Relaxed structures: R-3m CdCl2(0001) on R-3m YOF(0001)

1 cell of CdCl2(0001) on 1 of YOF(0001), with [11-20] along [1-210]; the film is strained by −1.4% and −1.4% in the plane and +1.7% along its normal. The learned potential PET-MAD placed the film on the substrate, for up to three pairs of terminations. DFT then relaxed up to 6 Å on each side of the interface, with the rest of the substrate held and the rest of the film rigid, and the same atoms of each slab alone.

The interface (4 Cd, 8 Cl, 6 F, 6 O and 6 Y atoms), relaxed in r2SCAN+rVV10:
30
Lattice="3.786 0 0 -1.893 3.2788 0 0 0 53.76" pbc="T T F"
F 1.896 1.097 6.655
Y 0 2.186 7.717
O 0.002 0 8.288
O 0.001 2.186 9.973
Y 3.785 0.001 10.536
F 1.893 1.093 11.595
F 0 0 12.952
Y 1.893 1.093 13.998
O 0 2.186 14.554
O 1.893 1.093 16.271
Y 0 2.186 16.826
F 0 0 17.873
F 0 2.186 19.238
Y -1.893 3.278 20.288
O 1.893 1.092 20.85
O -1.893 3.278 22.538
Y 1.893 1.092 23.103
F 0 2.185 24.151
Cl 1.891 1.088 26.477
Cd -0.002 2.181 27.924
Cl 1.891 3.274 29.385
Cl 0.003 2.176 32.361
Cd 1.896 3.269 33.83
Cl 1.896 1.083 35.298
Cl 1.896 3.269 38.252
Cd 1.896 1.083 39.72
Cl 0.003 2.176 41.189
Cl 1.894 1.083 44.149
Cd 0.001 2.175 45.613
Cl 1.894 3.267 47.083

The strained slab of R-3m CdCl2(0001) alone (4 Cd and 8 Cl atoms), relaxed in r2SCAN+rVV10:
12
Lattice="3.786 0 0 -1.893 3.2788 0 0 0 34.56" pbc="T T F"
Cl 1.892 1.076 6.964
Cd 0 2.169 8.434
Cl 1.894 3.261 9.898
Cl 0.006 2.172 12.874
Cd 1.899 3.265 14.343
Cl 1.899 1.079 15.812
Cl 1.899 3.265 18.765
Cd 1.899 1.079 20.233
Cl 0.006 2.172 21.702
Cl 1.897 1.078 24.662
Cd 0.004 2.17 26.126
Cl 1.897 3.262 27.596
